Relaxed crystal structures

CaIr3 (Cmcm), relaxed in r2SCAN:
{"group": "Cmcm", "cell": {"a": 4.339, "b": 9.921, "c": 6.565}, "sites": [["Ca", "4c", 0, 0.0856, 0.25], ["Ir", "4c", 0, 0.7955, 0.25], ["Ir", "8f", 0, 0.3836, 0.0576]]}

CaIr3 (R-3m), relaxed in r2SCAN:
{"group": "R-3m", "cell": {"a": 5.304, "c": 25.934}, "sites": [["Ca", "3a", 0, 0, 0], ["Ca", "6c", 0, 0, 0.1402], ["Ir", "3b", 0, 0, 0.5], ["Ir", "6c", 0, 0, 0.3328], ["Ir", "18h", 0.4993, 0.5007, 0.0816]]}

CaIr3 (P3m1), relaxed in r2SCAN:
{"group": "P3m1", "cell": {"a": 5.231, "c": 8.777}, "sites": [["Ir", "1b", "1/3", "2/3", 0.095], ["Ca", "1b", "1/3", "2/3", 0.3948], ["Ca", "1c", "2/3", "1/3", 0.5122], ["Ca", "1c", "2/3", "1/3", 0.882], ["Ir", "1a", 0, 0, -0.0641], ["Ir", "1a", 0, 0, 0.4433], ["Ir", "3d", 0.8306, 0.1694, 0.185], ["Ir", "3d", 0.1704, 0.8296, 0.6949]]}

CaIr3 (P3m1), relaxed in r2SCAN:
{"group": "P3m1", "cell": {"a": 5.343, "c": 52.296}, "sites": [["Ca", "1b", "1/3", "2/3", 0.0295], ["Ca", "1b", "1/3", "2/3", 0.1387], ["Ca", "1b", "1/3", "2/3", 0.1989], ["Ca", "1b", "1/3", "2/3", 0.3044], ["Ca", "1b", "1/3", "2/3", 0.3646], ["Ca", "1b", "1/3", "2/3", 0.4702], ["Ca", "1b", "1/3", "2/3", 0.5304], ["Ca", "1b", "1/3", "2/3", 0.6361], ["Ca", "1b", "1/3", "2/3", 0.697], ["Ca", "1c", "2/3", "1/3", 0.0553], ["Ca", "1c", "2/3", "1/3", 0.1159], ["Ca", "1c", "2/3", "1/3", 0.2216], ["Ca", "1c", "2/3", "1/3", 0.2817], ["Ca", "1c", "2/3", "1/3", 0.3873], ["Ca", "1c", "2/3", "1/3", 0.4475], ["Ca", "1c", "2/3", "1/3", 0.553], ["Ca", "1c", "2/3", "1/3", 0.6132], ["Ca", "1c", "2/3", "1/3", 0.7201], ["Ca", "1c", "2/3", "1/3", 0.7829], ["Ir", "3d", 0.8341, 0.1659, 0.0036], ["Ir", "3d", 0.1711, 0.8289, 0.0861], ["Ir", "3d", 0.8296, 0.1704, 0.1688], ["Ir", "3d", 0.1704, 0.8296, 0.2517], ["Ir", "3d", 0.8297, 0.1703, 0.3345], ["Ir", "3d", 0.1704, 0.8296, 0.4174], ["Ir", "3d", 0.8296, 0.1704, 0.5003], ["Ir", "3d", 0.1704, 0.8296, 0.5831], ["Ir", "3d", 0.8293, 0.1707, 0.666], ["Ir", "3d", 0.1656, 0.8344, 0.7498], ["Ir", "1a", 0, 0, 0.0453], ["Ir", "1a", 0, 0, 0.1273], ["Ir", "1a", 0, 0, 0.2102], ["Ir", "1a", 0, 0, 0.2931], ["Ir", "1a", 0, 0, 0.376], ["Ir", "1a", 0, 0, 0.4588], ["Ir", "1a", 0, 0, 0.5417], ["Ir", "1a", 0, 0, 0.6245], ["Ir", "1a", 0, 0, 0.7068], ["Ir", "1a", 0, 0, 0.7905], ["Ir", "1b", "1/3", "2/3", 0.79], ["Ir", "1c", "2/3", "1/3", 0.8362], ["Ir", "3d", 0.1668, 0.8332, 0.832], ["Ir", "1b", "1/3", "2/3", 0.8763], ["Ir", "3d", 0.8347, 0.1653, 0.8764], ["Ir", "1a", 0, 0, 0.9189], ["Ir", "3d", 0.4997, 0.5003, 0.919], ["Ir", "1c", "2/3", "1/3", 0.962], ["Ir", "3d", 0.1681, 0.8319, 0.9616]]}

CaIr3 (P3m1), relaxed in r2SCAN:
{"group": "P3m1", "cell": {"a": 5.344, "c": 55.146}, "sites": [["Ca", "1b", "1/3", "2/3", 0.0247], ["Ca", "1b", "1/3", "2/3", 0.1284], ["Ca", "1b", "1/3", "2/3", 0.1854], ["Ca", "1b", "1/3", "2/3", 0.2855], ["Ca", "1b", "1/3", "2/3", 0.3425], ["Ca", "1b", "1/3", "2/3", 0.4427], ["Ca", "1b", "1/3", "2/3", 0.4997], ["Ca", "1b", "1/3", "2/3", 0.5999], ["Ca", "1b", "1/3", "2/3", 0.6569], ["Ca", "1b", "1/3", "2/3", 0.755], ["Ca", "1c", "2/3", "1/3", 0.0492], ["Ca", "1c", "2/3", "1/3", 0.1067], ["Ca", "1c", "2/3", "1/3", 0.207], ["Ca", "1c", "2/3", "1/3", 0.264], ["Ca", "1c", "2/3", "1/3", 0.3641], ["Ca", "1c", "2/3", "1/3", 0.4211], ["Ca", "1c", "2/3", "1/3", 0.5212], ["Ca", "1c", "2/3", "1/3", 0.5782], ["Ca", "1c", "2/3", "1/3", 0.6795], ["Ca", "1c", "2/3", "1/3", 0.7403], ["Ir", "3d", 0.8344, 0.1656, 0.0003], ["Ir", "3d", 0.1712, 0.8288, 0.0785], ["Ir", "3d", 0.8295, 0.1705, 0.157], ["Ir", "3d", 0.1705, 0.8295, 0.2355], ["Ir", "3d", 0.8296, 0.1704, 0.3141], ["Ir", "3d", 0.1705, 0.8295, 0.3926], ["Ir", "3d", 0.8294, 0.1706, 0.4712], ["Ir", "3d", 0.1706, 0.8294, 0.5497], ["Ir", "3d", 0.8294, 0.1706, 0.6284], ["Ir", "3d", 0.1694, 0.8306, 0.707], ["Ir", "1a", 0, 0, 0.0399], ["Ir", "1a", 0, 0, 0.1176], ["Ir", "1a", 0, 0, 0.1962], ["Ir", "1a", 0, 0, 0.2748], ["Ir", "1a", 0, 0, 0.3533], ["Ir", "1a", 0, 0, 0.4319], ["Ir", "1a", 0, 0, 0.5105], ["Ir", "1a", 0, 0, 0.5889], ["Ir", "1a", 0, 0, 0.6672], ["Ir", "1a", 0, 0, 0.7452], ["Ir", "1a", 0, 0, 0.7889], ["Ir", "3d", 0.5039, 0.4961, 0.7989], ["Ir", "1c", "2/3", "1/3", 0.84], ["Ir", "3d", 0.1656, 0.8344, 0.8384], ["Ir", "1b", "1/3", "2/3", 0.8792], ["Ir", "3d", 0.8341, 0.1659, 0.8793], ["Ir", "1a", 0, 0, 0.9197], ["Ir", "3d", 0.4995, 0.5005, 0.92], ["Ir", "1c", "2/3", "1/3", 0.9609], ["Ir", "3d", 0.1681, 0.8319, 0.9604]]}

CaIr3 (P-3m1), relaxed in r2SCAN:
{"group": "P-3m1", "cell": {"a": 5.347, "c": 50.117}, "sites": [["Ca", "2d", "2/3", "1/3", 0.0128], ["Ca", "2d", "2/3", "1/3", 0.0762], ["Ca", "2d", "2/3", "1/3", 0.1862], ["Ca", "2d", "2/3", "1/3", 0.249], ["Ca", "2d", "2/3", "1/3", 0.3626], ["Ca", "2d", "1/3", "2/3", 0.0989], ["Ca", "2d", "1/3", "2/3", 0.1623], ["Ca", "2d", "1/3", "2/3", 0.2728], ["Ca", "2d", "1/3", "2/3", 0.3358], ["Ir", "6i", 0.1698, 0.8302, 0.0454], ["Ir", "6i", 0.8299, 0.1701, 0.1312], ["Ir", "6i", 0.1705, 0.8295, 0.2176], ["Ir", "6i", 0.8287, 0.1713, 0.3039], ["Ir", "6i", 0.1669, 0.8331, 0.3894], ["Ir", "2c", 0, 0, 0.088], ["Ir", "2c", 0, 0, 0.1746], ["Ir", "2c", 0, 0, 0.261], ["Ir", "2c", 0, 0, 0.3464], ["Ir", "2c", 0, 0, 0.4328], ["Ir", "6i", 0.501, 0.499, 0.433], ["Ir", "2d", "1/3", "2/3", 0.4773], ["Ir", "6i", 0.833, 0.167, 0.4778]]}

CaIr3 (P63/mmc), relaxed in r2SCAN:
{"group": "P6_3/mmc", "cell": {"a": 5.293, "c": 17.335}, "sites": [["Ca", "2c", "1/3", "2/3", 0.25], ["Ca", "4f", "1/3", "2/3", 0.0396], ["Ir", "2a", 0, 0, 0], ["Ir", "2b", 0, 0, 0.25], ["Ir", "2d", "1/3", "2/3", 0.75], ["Ir", "12k", 0.8335, 0.667, 0.1275]]}

CaIr3 (R3m), relaxed in r2SCAN:
{"group": "R3m", "cell": {"a": 5.345, "c": 156.756}, "sites": [["Ca", "3a", 0, 0, 0.3432], ["Ca", "3a", 0, 0, 0.3795], ["Ca", "3a", 0, 0, 0.3996], ["Ca", "3a", 0, 0, 0.4348], ["Ca", "3a", 0, 0, 0.4549], ["Ca", "3a", 0, 0, 0.4901], ["Ca", "3a", 0, 0, 0.5101], ["Ca", "3a", 0, 0, 0.5454], ["Ca", "3a", 0, 0, 0.5657], ["Ca", "3a", 0, 0, 0.6852], ["Ca", "3a", 0, 0, 0.7053], ["Ca", "3a", 0, 0, 0.7405], ["Ca", "3a", 0, 0, 0.7606], ["Ca", "3a", 0, 0, 0.7958], ["Ca", "3a", 0, 0, 0.8158], ["Ca", "3a", 0, 0, 0.851], ["Ca", "3a", 0, 0, 0.8711], ["Ca", "3a", 0, 0, 0.9068], ["Ca", "3a", 0, 0, 0.9277], ["Ir", "9b", 0.8335, 0.1665, 0.0013], ["Ir", "9b", 0.1711, 0.8289, 0.0287], ["Ir", "9b", 0.8296, 0.1704, 0.0563], ["Ir", "9b", 0.1704, 0.8296, 0.0839], ["Ir", "9b", 0.8296, 0.1704, 0.1115], ["Ir", "9b", 0.1704, 0.8296, 0.1391], ["Ir", "9b", 0.8296, 0.1704, 0.1668], ["Ir", "9b", 0.1704, 0.8296, 0.1944], ["Ir", "9b", 0.8293, 0.1707, 0.222], ["Ir", "9b", 0.1657, 0.8343, 0.25], ["Ir", "3a", 0, 0, 0.0151], ["Ir", "3a", 0, 0, 0.0424], ["Ir", "3a", 0, 0, 0.07], ["Ir", "3a", 0, 0, 0.0977], ["Ir", "3a", 0, 0, 0.1253], ["Ir", "3a", 0, 0, 0.153], ["Ir", "3a", 0, 0, 0.1806], ["Ir", "3a", 0, 0, 0.2082], ["Ir", "3a", 0, 0, 0.2356], ["Ir", "3a", 0, 0, 0.2635], ["Ir", "3a", 0, 0, 0.5968], ["Ir", "3a", 0, 0, 0.9455], ["Ir", "9b", 0.1671, 0.8329, 0.2774], ["Ir", "3a", 0, 0, 0.292], ["Ir", "9b", 0.4986, 0.5014, 0.2922], ["Ir", "3a", 0, 0, 0.6398], ["Ir", "9b", 0.8336, 0.1664, 0.3064], ["Ir", "3a", 0, 0, 0.9874], ["Ir", "9b", 0.1654, 0.8346, 0.3207]]}

CaIr3 (Pc), relaxed in r2SCAN:
{"group": "Pc", "cell": {"a": 5.326, "b": 17.126, "c": 10.636, "beta": 119.9}, "sites": [["Ca", "2a", 0, 0.0923, 0], ["Ca", "2a", 0.0092, 0.0949, 0.4998], ["Ca", "2a", 0.3219, 0.3763, 0.3292], ["Ca", "2a", 0.3311, 0.1686, 0.336], ["Ca", "2a", 0.3353, 0.1713, 0.8342], ["Ca", "2a", 0.3956, 0.3969, 0.8275], ["Ir", "2a", 0.0117, 0.0005, 0.752], ["Ir", "2a", 0.058, 0.3779, 0.9776], ["Ir", "2a", 0.3337, 0.246, 0.0897], ["Ir", "2a", 0.3405, 0.2641, 0.5834], ["Ir", "2a", 0.3657, 0.4866, 0.5715], ["Ir", "2a", 0.5004, 0.0014, 0.9958], ["Ir", "2a", 0.4988, 0.0016, 0.2529], ["Ir", "2a", 0.6047, 0.3754, 0.145], ["Ir", "2a", 0.6691, 0.1259, 0.1647], ["Ir", "2a", 0.677, 0.1235, 0.6694], ["Ir", "2a", 0.7584, 0.3777, 0.6795], ["Ir", "2a", 0.8171, 0.2516, 0.8288], ["Ir", "2a", 0.833, 0.2602, 0.3297], ["Ir", "2a", 0.8365, 0.2457, 0.58], ["Ir", "2a", 0.8465, 0.261, 0.0813], ["Ir", "2a", 0.8616, 0.4879, 0.3269], ["Ir", "2a", 0.8722, 0.485, 0.0808], ["Ir", "2a", 0.9737, 0.3767, 0.5118]]}
